Relaxed structures from a DFT study of gaseous Ni(CO)4; name: tetracarbonylnickel

They can include metastable forms and fragments. An ion may have rearranged or come apart. Learned potentials proposed many of the starting structures.

The neutral form of Ni(CO)4 (4 C, 1 Ni and 4 O atoms, singlet), relaxed in ωB97X-D3(BJ):
9
pbc="F F F"
Ni -0.001 0.001 0.001
C -0.249 -1.305 -1.266
O -0.401 -2.11 -2.05
C -1.618 0.77 0.41
O -2.616 1.244 0.662
C 0.724 -0.743 1.516
O 1.172 -1.202 2.45
C 1.141 1.279 -0.658
O 1.848 2.066 -1.065

The cation of Ni(CO)4 (4 C, 1 Ni and 4 O atoms, charge +1, doublet), relaxed in ωB97X-D3(BJ):
9
pbc="F F F"
Ni 0.004 0.001 -0.005
C -0.448 -1.559 -1.146
O -0.666 -2.413 -1.833
C -1.762 0.898 0.096
O -2.76 1.388 0.219
C 1.038 -0.894 1.433
O 1.57 -1.385 2.285
C 1.177 1.556 -0.387
O 1.847 2.408 -0.662

The anion of Ni(CO)4 (4 C, 1 Ni and 4 O atoms, charge -1, doublet), relaxed in ωB97X-D3(BJ):
9
pbc="F F F"
Ni 0.194 -0.18 -0.156
C 0.073 -0.951 -1.767
O 0.004 -1.451 -2.802
C -1.607 0.895 0.135
O -1.893 1.53 1.079
C 0.049 -1.256 1.253
O -0.106 -1.917 2.185
C 1.31 1.198 -0.016
O 1.977 2.133 0.089
